Relaxed point defects in CdBeTe2 (Pna21)

Each is one defect in a periodic cell, named by the atoms that it adds and removes. Nearby atoms may have rearranged, and its site needn't be the most stable one. Unless it was free, the lattice is the bulk crystal's, which may come from another functional.

Li in place of one Be atom (Be23Cd24LiTe48, charge -1), relaxed in r2SCAN:
96
Lattice="-7.3703 -8.6497 -7.0762 -7.3703 8.6497 -7.0762 14.7405 0 -7.0762" pbc="T T T"
Cd 3.03 -3.262 -17.68
Cd -0.656 -1.07 -17.695
Be -4.243 1.087 -17.664
Be 3.138 1.08 -17.666
Te 0.779 1.253 -16.931
Te 0.423 -3.44 -16.585
Te -3.259 -0.892 -16.6
Te 4.107 -0.883 -16.587
Cd -6.708 1.059 -14.152
Be 0.533 5.419 -14.15
Cd 4.368 -5.39 -14.14
Be 0.543 -3.234 -14.122
Be -10.528 -1.079 -14.126
Be -3.153 -1.104 -14.138
Be 4.176 -1.02 -14.104
Cd 0.596 1.077 -14.131
Cd -3.065 3.249 -14.126
Cd 4.345 3.254 -14.142
Te -8.165 -1.271 -13.455
Te -4.475 -3.057 -13.449
Te 2.896 -3.038 -13.434
Te -0.801 -1.286 -13.429
Te 6.472 -1.156 -13.396
Te 2.891 5.597 -13.437
Te 6.576 7.368 -13.432
Te -11.495 0.901 -13.059
Te -0.466 3.459 -13.055
Te 3.235 -7.763 -13.048
Te 6.888 -5.327 -12.954
Te -0.435 -5.208 -13.046
Te -4.12 0.863 -13.042
Te 3.173 0.933 -13.043
Te -7.762 3.429 -13.038
Te 6.938 3.447 -13.038
Be -7.917 -5.416 -10.672
Be 6.785 -5.476 -10.552
Be -0.555 -5.415 -10.582
Cd -4.363 -3.262 -10.626
Cd 3.023 -3.259 -10.62
Cd 10.414 -3.262 -10.61
Cd -8.034 -1.092 -10.631
Cd -0.677 -1.074 -10.61
Cd 6.684 -1.067 -10.622
Be -4.234 1.072 -10.577
Be 3.126 1.095 -10.585
Be 10.507 1.097 -10.587
Be -7.906 3.214 -10.578
Be -0.557 3.24 -10.595
Be 6.828 3.23 -10.58
Cd -4.365 5.39 -10.605
Cd 3.024 5.388 -10.625
Cd -0.679 7.584 -10.624
Te 0.765 -7.379 -9.893
Te -2.908 -5.597 -9.884
Te -6.594 1.254 -9.881
Te 0.764 1.278 -9.904
Te 8.142 1.266 -9.889
Te -10.272 3.032 -9.883
Te -2.92 3.046 -9.901
Te 4.461 3.047 -9.889
Te 4.426 -5.61 -9.847
Te -6.957 -3.471 -9.662
Te 7.79 -3.451 -9.528
Te 0.429 -3.441 -9.506
Te -3.256 -0.898 -9.497
Te 4.09 -0.884 -9.501
Te 11.481 -0.877 -9.502
Te -6.956 5.206 -9.504
Te 0.424 5.216 -9.53
Te -3.274 7.765 -9.514
Cd -6.741 -7.574 -7.061
Cd -2.989 -5.382 -7.057
Cd -6.747 1.06 -7.058
Cd 0.697 1.082 -7.097
Cd 8.018 1.07 -7.077
Cd -3.066 3.243 -7.086
Cd 4.349 3.268 -7.078
Be 0.53 5.416 -7.064
Li -6.805 -3.222 -7.045
Be 0.55 -3.231 -7.041
Be -3.064 -1.085 -7.018
Be 4.218 -1.083 -7.046
Be 11.586 -1.085 -7.043
Be -6.842 5.417 -7.041
Te 6.581 -1.271 -6.367
Te -4.477 5.602 -6.354
Te -4.289 -3.031 -6.309
Te 2.905 -3.045 -6.344
Te -0.71 -1.239 -6.346
Te -4.128 0.879 -5.974
Te 3.27 0.902 -5.968
Te -0.453 3.42 -6.045
Cd -0.66 -1.057 -3.525
Be 3.13 1.101 -3.505
Te 0.77 1.282 -2.814
Te -2.901 3.042 -2.817

Li in place of one Be atom (Be23Cd24LiTe48, atomic moments summing to 0.7 μB), relaxed in r2SCAN:
96
Lattice="-7.3703 -8.6497 -7.0762 -7.3703 8.6497 -7.0762 14.7405 0 -7.0762" pbc="T T T"
Cd 3.027 -3.26 -17.671
Cd -0.66 -1.066 -17.686
Be -4.237 1.088 -17.657
Be 3.144 1.085 -17.66
Te 0.782 1.251 -16.92
Te 0.417 -3.436 -16.575
Te -3.264 -0.892 -16.592
Te 4.106 -0.883 -16.581
Cd 4.365 -5.389 -14.135
Be 0.531 -3.237 -14.116
Be -10.538 -1.079 -14.122
Be -3.165 -1.099 -14.133
Be 4.152 -1.029 -14.108
Cd -6.714 1.061 -14.146
Cd 0.591 1.077 -14.123
Cd -3.067 3.253 -14.119
Cd 4.338 3.261 -14.132
Be 0.523 5.419 -14.14
Te -4.478 -3.056 -13.438
Te 2.892 -3.044 -13.419
Te -8.169 -1.266 -13.445
Te -0.806 -1.283 -13.415
Te 6.457 -1.133 -13.374
Te 2.886 5.601 -13.424
Te 6.57 7.371 -13.421
Te 3.235 -7.756 -13.038
Te -0.441 -5.208 -13.038
Te -11.499 0.903 -13.049
Te -4.124 0.87 -13.034
Te 3.178 0.932 -13.033
Te -7.771 3.431 -13.029
Te -0.466 3.459 -13.043
Te 6.932 3.457 -13.03
Te 6.889 -5.318 -12.941
Be -7.91 -5.408 -10.665
Be -0.551 -5.411 -10.578
Cd -4.367 -3.258 -10.618
Cd 3.023 -3.26 -10.61
Cd 10.412 -3.26 -10.59
Cd -8.029 -1.086 -10.624
Cd -0.678 -1.073 -10.599
Cd 6.685 -1.06 -10.601
Be -4.228 1.076 -10.572
Be 3.134 1.095 -10.577
Be 10.514 1.101 -10.578
Be -7.903 3.222 -10.571
Be -0.553 3.243 -10.585
Be 6.829 3.236 -10.574
Cd -4.361 5.39 -10.594
Cd 3.022 5.389 -10.613
Cd -0.677 7.585 -10.612
Be 6.793 -5.472 -10.543
Te 0.766 -7.375 -9.884
Te -2.913 -5.592 -9.877
Te -6.594 1.255 -9.872
Te 0.765 1.278 -9.894
Te 8.145 1.273 -9.878
Te -10.272 3.036 -9.871
Te -2.92 3.048 -9.888
Te 4.458 3.051 -9.879
Te 4.427 -5.606 -9.841
Te -6.963 -3.465 -9.642
Te 0.426 -3.439 -9.499
Te 7.787 -3.449 -9.516
Te -3.264 -0.899 -9.491
Te 4.086 -0.887 -9.493
Te 11.479 -0.875 -9.494
Te -6.957 5.209 -9.497
Te 0.421 5.216 -9.519
Te -3.275 7.764 -9.507
Cd -6.75 -7.575 -7.055
Cd -2.995 -5.394 -7.058
Cd 0.686 1.083 -7.089
Cd 8.014 1.071 -7.067
Cd -3.066 3.249 -7.076
Cd 4.338 3.267 -7.071
Be 0.522 5.417 -7.059
Li -6.823 -3.212 -7.034
Be 0.535 -3.234 -7.039
Be -3.087 -1.074 -7.021
Be 4.204 -1.08 -7.039
Be 11.575 -1.08 -7.036
Cd -6.751 1.075 -7.049
Be -6.846 5.419 -7.036
Te 6.572 -1.269 -6.354
Te -4.283 -3.035 -6.292
Te 2.897 -3.045 -6.332
Te -0.724 -1.241 -6.336
Te -4.48 5.603 -6.342
Te -4.132 0.885 -5.964
Te 3.262 0.902 -5.959
Te -0.453 3.422 -6.034
Cd -0.66 -1.054 -3.515
Be 3.136 1.099 -3.499
Te 0.771 1.286 -2.805
Te -2.898 3.05 -2.806

One interstitial H atom (Be12Cd12HTe24, charge +1), loosely relaxed in r2SCAN:
49
Lattice="-7.3703 0 7.0762 0 -8.6497 7.0762 7.3703 8.6497 7.0762" pbc="T T T"
Cd -0.78 -1.23 3.447
Te 0.695 1.239 3.939
Te 0.436 -3.462 4.612
Te -3.294 -0.862 4.626
H 0.545 1.166 5.632
Be 0.556 -3.234 7.062
Be -3.185 -1.077 7.074
Cd 4.329 3.303 7.059
Te 6.584 7.374 7.726
Te -4.476 -3.044 7.761
Te -0.819 -1.332 7.781
Cd 0.605 1.038 7.844
Te 2.896 5.611 7.781
Te -0.469 -5.199 8.122
Te -4.151 0.891 8.146
Te 3.334 0.889 8.182
Te -0.532 3.526 8.194
Be -4.273 -7.561 10.593
Be -0.632 -5.35 10.557
Cd -4.356 -3.246 10.564
Cd 3.026 -3.235 10.581
Cd -0.701 -1.122 10.634
Be -4.182 1.091 10.602
Be 3.139 1.094 10.645
Be 6.793 3.22 10.611
Cd 3.005 5.397 10.594
Be -0.592 3.253 10.655
Te -2.955 -5.607 11.288
Te 0.724 1.261 11.297
Te -2.95 3.055 11.326
Te 4.433 3.056 11.308
Te 0.436 -3.47 11.689
Te -3.299 -0.877 11.71
Te 4.1 -0.874 11.702
Te 0.422 5.211 11.7
Cd -6.755 -7.569 14.081
Cd -3.093 -5.391 14.094
Be 0.555 -3.218 14.143
Be 4.21 -1.082 14.145
Cd 0.631 1.087 14.145
Cd 4.291 3.258 14.112
Be 0.534 5.421 14.149
Be -3.144 -1.104 14.154
Te -4.474 -3.043 14.847
Te -0.771 -1.28 14.821
Te 3.236 0.882 15.217
Te -0.454 3.452 15.234
Cd -0.683 -1.097 17.647
Te 0.725 1.256 18.357

One interstitial H atom (Be12Cd12HTe24, charge -1), loosely relaxed in r2SCAN:
49
Lattice="-7.3703 0 7.0762 0 -8.6497 7.0762 7.3703 8.6497 7.0762" pbc="T T T"
Cd -0.679 -0.862 3.47
Te 0.884 1.303 4.361
Te 0.391 -3.34 4.628
Te -3.253 -0.821 4.698
Be 0.582 -3.158 7.083
Be -3.109 -1.046 7.146
Cd 4.364 3.298 7.069
Cd 0.654 1.135 7.153
Te 6.669 7.381 7.746
Te -4.411 -3.036 7.816
Te -0.737 -1.23 7.845
Te 2.972 5.647 7.827
Te -0.397 -5.169 8.133
Te -4.099 0.923 8.203
Te 3.284 0.923 8.193
Te -0.402 3.53 8.202
H -1.501 -7.536 9.573
Be -0.993 -6.413 10.165
Be -0.528 3.286 10.643
Cd 3.085 5.455 10.637
Be -4.302 -7.527 10.683
Cd -4.363 -3.206 10.65
Cd 2.941 -3.214 10.667
Cd -0.551 -1.098 10.697
Be -4.17 1.111 10.665
Be 3.148 1.122 10.656
Be 6.83 3.297 10.653
Te 0.774 1.328 11.337
Te -2.884 3.101 11.331
Te 4.461 3.076 11.328
Te -2.989 -5.595 11.354
Te -3.189 -0.848 11.738
Te 4.122 -0.84 11.748
Te 0.478 5.25 11.714
Te 0.42 -3.436 11.789
Cd -6.703 -7.528 14.127
Cd -2.986 -5.36 14.164
Be 0.618 -3.113 14.16
Be -3.114 -1.053 14.193
Be 4.281 -1.037 14.202
Cd 0.693 1.118 14.158
Cd 4.384 3.262 14.156
Be 0.599 5.439 14.172
Te -4.427 -3.019 14.894
Te -0.744 -1.214 14.889
Te 3.254 0.91 15.278
Te -0.413 3.484 15.263
Cd -0.681 -1.064 17.699
Te 0.71 1.291 18.389

One interstitial H atom (Be12Cd12HTe24, atomic moments summing to 0.5 μB), loosely relaxed in r2SCAN:
49
Lattice="-7.3703 0 7.0762 0 -8.6497 7.0762 7.3703 8.6497 7.0762" pbc="T T T"
Cd -0.8 -1.382 3.427
H 0.246 0.007 3.82
Te 0.989 1.713 4.419
Te 0.47 -3.558 4.639
Te -3.29 -0.872 4.634
Cd 4.356 3.271 7.04
Be 0.557 -3.229 7.076
Be -3.141 -1.063 7.08
Cd 0.661 1.124 7.145
Te -0.753 -1.245 7.713
Te 2.917 5.606 7.745
Te 6.591 7.343 7.689
Te -4.447 -3.033 7.772
Te -0.446 -5.182 8.172
Te -4.13 0.903 8.167
Te 3.276 0.904 8.162
Te -0.454 3.502 8.152
Cd -0.703 -0.984 10.541
Be -4.229 -7.563 10.602
Be -0.552 -5.28 10.618
Cd -4.337 -3.239 10.587
Cd 3.041 -3.231 10.572
Be 3.136 1.102 10.614
Be -4.148 1.193 10.618
Be 6.832 3.159 10.629
Be -0.49 3.283 10.601
Cd 3.062 5.394 10.557
Te -2.9 -5.601 11.296
Te 0.765 1.301 11.294
Te 4.462 3.04 11.307
Te -2.822 3.11 11.297
Te 0.428 -3.289 11.663
Te 4.125 -0.854 11.675
Te -3.293 -0.831 11.694
Te 0.494 5.223 11.68
Cd -3.045 -5.386 14.113
Be 0.551 -3.188 14.132
Be -3.128 -1.059 14.146
Be 4.229 -1.085 14.115
Cd 0.664 1.102 14.113
Cd 4.334 3.271 14.127
Be 0.564 5.41 14.133
Cd -6.74 -7.569 14.155
Te -4.449 -3.029 14.831
Te -0.755 -1.244 14.825
Te 3.263 0.882 15.217
Te -0.43 3.444 15.247
Cd -0.649 -1.101 17.649
Te 0.766 1.218 18.393

Sb in place of one Te atom (Be12Cd12SbTe23, charge +3), loosely relaxed in r2SCAN:
48
Lattice="-7.3703 0 7.0762 0 -8.6497 7.0762 7.3703 8.6497 7.0762" pbc="T T T"
Cd -0.696 -1.09 3.503
Te 0.758 1.281 4.274
Te 0.39 -3.452 4.627
Te -3.259 -0.868 4.682
Be 0.537 -3.212 7.071
Be -3.135 -1.08 7.112
Cd 0.683 1.059 7.099
Cd 4.34 3.179 7.126
Te -4.478 -3.05 7.743
Te 6.574 7.441 7.736
Te -0.753 -1.277 7.765
Te -0.432 -5.203 8.128
Te -4.126 0.886 8.141
Te 3.296 0.782 8.208
Te -0.459 3.447 8.161
Te 3.092 5.489 8.177
Cd 3.516 -3.354 10.307
Be -0.769 -5.883 10.355
Cd -4.433 -3.289 10.524
Cd -0.786 -0.857 10.494
Be 2.973 1.039 10.636
Be -4.299 1.068 10.559
Be 6.759 3.237 10.619
Be -0.652 3.321 10.59
Be -4.257 -7.574 10.666
Cd 3.103 5.239 10.994
Te -2.933 -5.594 11.28
Te 0.66 1.444 11.259
Te 4.464 2.807 11.41
Te -2.976 2.956 11.382
Te -3.342 -0.909 11.623
Te 0.323 5.251 11.712
Te 3.332 -1.11 11.994
Sb 0.764 -2.466 12.294
Be -3.214 -1.104 14.028
Cd -6.706 -7.574 14.11
Cd -3.016 -5.463 14.071
Cd 0.751 1.367 14.063
Cd 4.312 3.228 14.2
Be 0.506 5.504 14.193
Be 4.173 -1.172 14.369
Be 0.865 -3.383 14.537
Te -0.667 -1.175 14.502
Te -4.422 -3.094 14.737
Te 3.22 0.849 15.306
Te -0.47 3.532 15.269
Cd 0.122 -1.118 17.313
Te 0.743 1.316 18.379

Sb in place of one Te atom (Be12Cd12SbTe23, charge +2, atomic moments summing to 0.6 μB), relaxed in r2SCAN:
48
Lattice="-7.3703 0 7.0762 0 -8.6497 7.0762 7.3703 8.6497 7.0762" pbc="T T T"
Cd -0.62 -1.155 3.463
Te 0.854 1.189 4.242
Te 0.514 -3.506 4.558
Te -3.195 -0.864 4.625
Be 0.571 -3.24 6.992
Be -3.138 -1.096 7.084
Cd 0.653 1.074 7.084
Cd 4.307 3.243 7.103
Te -0.76 -1.305 7.704
Te 6.574 7.357 7.745
Te -4.473 -3.032 7.795
Te 2.897 5.584 7.803
Te -0.396 -5.249 8.026
Te -4.085 0.892 8.135
Te 3.237 0.876 8.194
Te -0.39 3.409 8.292
Be -0.279 -5.599 10.357
Cd 2.947 -3.284 10.51
Cd -0.589 -1.072 10.5
Cd -4.285 -3.065 10.585
Be -4.175 1.11 10.592
Be 3.099 1.103 10.636
Be 6.8 3.198 10.582
Cd 3.045 5.364 10.618
Be -0.581 3.254 10.705
Te 0.727 1.262 11.355
Te 4.454 3.016 11.351
Te -2.977 3.09 11.352
Te -2.299 -4.989 11.512
Te 3.953 -0.926 11.727
Te -3.135 -0.771 11.738
Te 0.46 5.199 11.743
Sb 0.184 -3.468 11.869
Cd -6.677 -7.654 14.121
Be -3.13 -1.066 14.178
Be 4.19 -1.107 14.175
Cd 0.612 1.054 14.156
Cd 4.315 3.302 14.165
Be 0.528 5.407 14.188
Cd -2.96 -5.367 14.295
Be 0.515 -3.271 14.296
Te -4.473 -3.036 14.807
Te -0.796 -1.285 14.912
Te 3.236 0.881 15.233
Te -0.465 3.423 15.235
Be 2.77 0.562 17.53
Cd -0.808 -1.19 17.723
Te 0.654 1.18 18.388

Sb in place of one Te atom (Be24Cd24SbTe47, charge -1), relaxed in r2SCAN:
96
Lattice="-7.3703 -8.6497 -7.0762 -7.3703 8.6497 -7.0762 14.7405 0 -7.0762" pbc="T T T"
Cd 3.016 -3.269 -17.681
Cd -0.658 -1.084 -17.691
Be -4.249 1.076 -17.669
Be 3.149 1.092 -17.66
Te 0.781 1.246 -16.982
Te 0.416 -3.45 -16.585
Te -3.265 -0.896 -16.586
Te 4.105 -0.9 -16.592
Cd 4.348 -5.403 -14.151
Cd 0.659 1.092 -14.166
Cd -2.998 3.255 -14.174
Cd 4.33 3.263 -14.181
Be 0.539 -3.235 -14.123
Be -10.524 -1.093 -14.122
Be -3.146 -1.094 -14.125
Be 4.229 -1.095 -14.125
Cd -6.712 1.073 -14.149
Be 0.531 5.406 -14.146
Te -4.471 -3.059 -13.426
Te 2.898 -3.057 -13.423
Te -8.158 -1.271 -13.427
Te -0.782 -1.268 -13.434
Te 6.578 -1.268 -13.424
Te 2.898 5.593 -13.421
Te 6.585 7.375 -13.437
Te 3.24 -7.77 -13.059
Te -0.425 -5.225 -13.051
Te 6.933 -5.208 -13.053
Te -11.493 0.888 -13.057
Te -4.114 0.892 -13.06
Te 3.252 0.888 -13.056
Te -7.805 3.436 -13.05
Te 6.929 3.433 -13.052
Te -0.435 3.431 -13.014
Be -7.913 -5.428 -10.588
Be -0.541 -5.424 -10.588
Be 6.828 -5.411 -10.573
Cd -4.353 -3.266 -10.605
Cd 3.05 -3.255 -10.597
Cd 10.223 -3.285 -10.563
Cd 6.783 -1.222 -10.561
Cd -8.037 -1.075 -10.604
Cd -0.656 -1.079 -10.619
Be -4.224 1.083 -10.596
Be 3.138 1.079 -10.588
Be 10.506 1.077 -10.576
Be -7.913 3.208 -10.585
Be -0.551 3.219 -10.572
Be 6.837 3.211 -10.586
Cd -4.357 5.384 -10.621
Cd 3.029 5.38 -10.615
Cd -0.679 7.57 -10.617
Te 0.763 -7.392 -9.887
Te -2.902 -5.607 -9.889
Te 4.443 -5.634 -9.908
Te -6.576 1.258 -9.894
Te 0.774 1.266 -9.887
Te 8.14 1.251 -9.914
Te -10.26 3.048 -9.91
Te -2.915 3.045 -9.884
Te 4.469 3.036 -9.886
Sb 7.754 -3.506 -9.461
Te -6.947 -3.445 -9.522
Te 0.43 -3.443 -9.517
Te -3.252 -0.892 -9.523
Te 4.114 -0.876 -9.523
Te 11.474 -0.905 -9.521
Te -6.946 5.198 -9.519
Te 0.423 5.208 -9.505
Te -3.273 7.753 -9.507
Cd -6.725 -7.568 -7.079
Cd -3.041 -5.38 -7.065
Be 0.539 -3.236 -7.054
Be -3.152 -1.103 -7.056
Be 4.225 -1.094 -7.068
Be 11.588 -1.1 -7.061
Cd 8.021 1.048 -7.111
Cd -6.728 1.055 -7.07
Cd 0.658 1.059 -7.073
Cd -3.037 3.243 -7.064
Cd 4.349 3.246 -7.07
Be -6.84 5.411 -7.053
Be -6.832 -3.221 -7.05
Be 0.536 5.417 -7.048
Te 2.901 -3.061 -6.361
Te -0.787 -1.279 -6.355
Te -4.477 5.593 -6.351
Te -4.469 -3.048 -6.348
Te 6.578 -1.274 -6.345
Te -4.122 0.875 -5.974
Te 3.252 0.881 -5.975
Te -0.434 3.434 -5.975
Cd -0.68 -1.079 -3.531
Be 3.144 1.086 -3.514
Te 0.785 1.263 -2.824
Te -2.905 3.043 -2.821

Sb in place of one Te atom (Be24Cd24SbTe47, charge +1), relaxed in r2SCAN:
96
Lattice="-7.3703 -8.6497 -7.0762 -7.3703 8.6497 -7.0762 14.7405 0 -7.0762" pbc="T T T"
Be -4.576 0.603 -17.856
Cd -0.618 -1.091 -17.774
Cd 3.053 -3.292 -17.695
Be 3.212 1.027 -17.677
Te 0.877 1.178 -16.977
Te 0.447 -3.432 -16.602
Te 4.171 -0.931 -16.602
Te -3.192 -0.839 -16.611
Cd 4.369 -5.345 -14.129
Be 0.549 -3.222 -14.14
Be -10.513 -1.098 -14.13
Be -3.143 -1.07 -14.127
Be 4.255 -1.077 -14.138
Cd -6.718 1.058 -14.103
Cd 0.68 1.076 -14.141
Cd 4.341 3.26 -14.15
Cd -2.944 3.336 -14.023
Be 0.502 5.413 -14.038
Te 6.601 -1.274 -13.45
Te 6.568 7.373 -13.497
Te -4.459 -3.021 -13.437
Te 2.915 -3.032 -13.43
Te -8.153 -1.278 -13.437
Te -0.778 -1.266 -13.449
Te 2.889 5.598 -13.44
Te 7.022 -5.243 -13.166
Te 3.24 -7.762 -13.092
Te -0.422 -5.202 -13.079
Te -11.462 0.881 -13.064
Te -4.095 0.93 -13.089
Te -7.798 3.445 -13.066
Te 6.937 3.44 -13.071
Te 3.27 0.894 -13.049
Te -0.364 3.426 -12.956
Be 7.24 -5.51 -10.794
Cd 10.335 -3.381 -10.713
Be -7.921 -5.429 -10.604
Be -0.533 -5.398 -10.637
Cd -4.319 -3.247 -10.622
Cd 3.082 -3.064 -10.624
Cd -7.985 -1.061 -10.632
Cd -0.63 -1.079 -10.62
Cd 6.741 -1.073 -10.626
Be -4.204 1.114 -10.609
Be 10.49 1.073 -10.602
Be 3.138 1.163 -10.585
Be -7.907 3.242 -10.607
Be 6.827 3.256 -10.607
Cd -4.359 5.394 -10.621
Cd 3.033 5.423 -10.626
Cd -0.723 7.553 -10.578
Be -0.525 3.23 -10.522
Te 0.731 -7.382 -9.865
Te -2.885 -5.599 -9.913
Te -6.572 1.285 -9.917
Te 0.783 1.273 -9.867
Te 8.14 1.296 -9.92
Te -10.278 3.021 -9.891
Te -2.901 3.066 -9.888
Te 4.468 3.112 -9.897
Te 5.124 -4.93 -9.718
Te -6.929 -3.448 -9.561
Te 11.361 -0.981 -9.553
Te 0.495 -3.451 -9.546
Te -3.234 -0.868 -9.534
Te 4.153 -0.746 -9.495
Te -6.959 5.215 -9.529
Te 0.456 5.227 -9.496
Te -3.298 7.769 -9.506
Sb 7.587 -3.417 -9.399
Cd -6.66 -7.638 -7.155
Cd -3.017 -5.397 -7.1
Be -6.815 -3.212 -7.122
Be 0.548 -3.235 -7.072
Be -3.132 -1.071 -7.07
Be 11.568 -1.114 -7.089
Cd -6.709 1.07 -7.099
Cd 0.656 1.068 -7.057
Cd 8.002 1.064 -7.117
Cd -3.037 3.266 -7.073
Cd 4.342 3.286 -7.083
Be -6.832 5.408 -7.069
Be 4.229 -1.043 -7.043
Be 0.55 5.423 -7.041
Te -4.466 -3.048 -6.413
Te 2.899 -3.009 -6.361
Te -0.782 -1.281 -6.376
Te -4.476 5.601 -6.355
Te 6.574 -1.255 -6.305
Te -4.118 0.889 -5.986
Te 3.255 0.922 -5.977
Te -0.436 3.445 -5.983
Cd -0.731 -1.094 -3.559
Be 3.136 1.097 -3.529
Te 0.757 1.242 -2.875
Te -2.904 3.008 -2.793

Sb in place of one Te atom (Be24Cd24SbTe47, atomic moments summing to 0.5 μB), relaxed in r2SCAN:
96
Lattice="-7.3703 -8.6497 -7.0762 -7.3703 8.6497 -7.0762 14.7405 0 -7.0762" pbc="T T T"
Cd 3.036 -3.242 -17.697
Cd -0.654 -1.084 -17.699
Be -4.218 1.083 -17.671
Be 3.149 1.101 -17.672
Te 0.789 1.248 -16.979
Te 0.444 -3.438 -16.597
Te -3.252 -0.896 -16.597
Te 4.128 -0.875 -16.597
Cd 4.36 -5.394 -14.158
Cd -6.706 1.075 -14.153
Cd 0.665 1.081 -14.158
Cd -3 3.254 -14.157
Cd 4.346 3.265 -14.162
Be 0.551 -3.23 -14.132
Be -10.51 -1.086 -14.135
Be -3.137 -1.092 -14.133
Be 4.24 -1.09 -14.133
Be 0.526 5.401 -14.111
Te -4.461 -3.053 -13.437
Te 2.911 -3.049 -13.438
Te -8.149 -1.269 -13.44
Te -0.774 -1.268 -13.442
Te 6.603 -1.268 -13.442
Te 2.901 5.6 -13.433
Te 6.588 7.381 -13.442
Te 3.261 -7.761 -13.058
Te -0.413 -5.214 -13.057
Te 6.952 -5.216 -13.071
Te -11.479 0.892 -13.061
Te -4.11 0.892 -13.063
Te 3.267 0.886 -13.062
Te -7.8 3.447 -13.06
Te 6.945 3.438 -13.066
Te -0.424 3.424 -13.01
Cd 10.298 -3.171 -10.65
Be -7.892 -5.418 -10.6
Be -0.518 -5.416 -10.595
Be 6.852 -5.432 -10.608
Cd -4.332 -3.256 -10.621
Cd 3.047 -3.257 -10.619
Cd -8.017 -1.068 -10.623
Cd -0.652 -1.07 -10.626
Cd 6.883 -1.121 -10.627
Be -4.224 1.102 -10.602
Be 3.199 1.069 -10.599
Be 10.535 1.116 -10.592
Be -0.518 3.206 -10.567
Be 6.846 3.238 -10.602
Be -7.927 3.255 -10.598
Cd -4.33 5.39 -10.627
Cd 3.027 5.383 -10.616
Cd -0.649 7.58 -10.609
Te 0.794 -7.377 -9.891
Te -2.884 -5.598 -9.902
Te 4.475 -5.609 -9.9
Te 0.827 1.24 -9.887
Te -6.597 1.287 -9.902
Te 8.179 1.29 -9.901
Te -2.892 3.046 -9.887
Te 4.489 3.045 -9.898
Te -10.321 3.101 -9.912
Te -6.928 -3.436 -9.536
Te 0.442 -3.428 -9.523
Te -3.253 -0.877 -9.529
Te 4.21 -0.918 -9.536
Te 11.492 -0.871 -9.519
Te -6.931 5.22 -9.527
Te 0.433 5.206 -9.511
Te -3.25 7.762 -9.521
Sb 7.751 -3.516 -9.444
Cd -6.705 -7.58 -7.092
Cd -3.019 -5.394 -7.086
Be -6.828 -3.232 -7.076
Be 0.547 -3.225 -7.06
Be -3.142 -1.079 -7.068
Be 4.245 -1.098 -7.067
Be 11.594 -1.089 -7.056
Cd -6.701 1.07 -7.087
Cd 0.671 1.069 -7.075
Cd 8.038 1.064 -7.09
Cd -3.023 3.263 -7.075
Cd 4.361 3.258 -7.079
Be -6.829 5.422 -7.062
Be 0.548 5.42 -7.054
Te 2.91 -3.054 -6.365
Te -4.462 -3.045 -6.386
Te -0.782 -1.268 -6.365
Te -4.469 5.606 -6.363
Te 6.595 -1.266 -6.344
Te -4.108 0.894 -5.981
Te 3.272 0.885 -5.993
Te -0.423 3.439 -5.984
Cd -0.654 -1.071 -3.552
Be 3.163 1.09 -3.529
Te 0.797 1.266 -2.834
Te -2.881 3.068 -2.827

One Cd vacancy (Be16Cd15Te32, net moment 0.5 μB), relaxed in r2SCAN+rVV10:
63
Lattice="-7.3258 -8.611 7.0442 0 -17.2221 14.0884 14.6516 17.2221 0" pbc="T T T"
Te 13.982 16.09 0.621
Te 6.57 7.335 0.762
Cd -0.636 -1.059 3.388
Be 3.096 1.072 3.491
Cd 6.768 7.677 3.584
Be 10.365 9.711 3.567
Te 4.425 3.018 4.229
Te 11.758 11.638 4.25
Te 0.418 -3.404 4.597
Te 7.733 5.198 4.598
Cd 0.654 -7.552 7.045
Cd 4.268 3.238 7.043
Cd -3.101 -5.434 7.066
Be 0.542 -3.232 7.058
Be 4.186 -1.103 7.064
Cd 7.952 1.054 7.059
Be 7.811 5.437 7.068
Be 11.432 7.564 7.073
Te 2.913 -3.091 7.752
Te 6.538 -1.298 7.772
Te 10.193 5.556 7.756
Te 13.823 7.368 7.764
Te -4.305 -7.728 8.102
Te -0.47 -5.2 8.115
Te 3.214 0.866 8.145
Te 6.865 3.431 8.126
Cd -4.303 -11.879 10.564
Cd -0.641 -9.668 10.572
Be 3.139 -7.527 10.579
Be -0.547 -5.387 10.574
Cd 3.004 -3.244 10.569
Cd 6.666 -1.059 10.579
Be 10.469 1.083 10.59
Be 6.777 3.227 10.585
Te 0.785 -7.332 11.291
Te 4.465 -5.568 11.259
Te 8.108 1.274 11.279
Te 11.788 3.029 11.297
Te -3.243 -9.494 11.642
Te 7.763 -3.422 11.646
Te 0.431 -12.027 11.661
Te 4.072 -0.872 11.654
Cd -2.852 -14.017 14.124
Be 0.532 -11.89 14.139
Be 4.231 -9.689 14.108
Cd 7.96 -7.556 14.087
Cd 4.331 -5.358 14.073
Be 7.852 -3.206 14.104
Be 11.616 -1.084 14.12
Te 2.901 -11.634 14.8
Te 10.213 -3.012 14.812
Te -0.247 -13.956 15.122
Te -4.08 -16.344 15.169
Te 3.238 -7.722 15.169
Te 6.914 -5.185 15.189
Be -0.508 -13.991 17.547
Cd -4.301 -20.464 17.624
Cd 3.037 -11.843 17.604
Be 6.841 -5.445 17.658
Te 0.762 -15.957 18.344
Te 8.126 -7.292 18.559
Te -3.195 -18.099 18.691
Te 4.12 -9.494 18.696
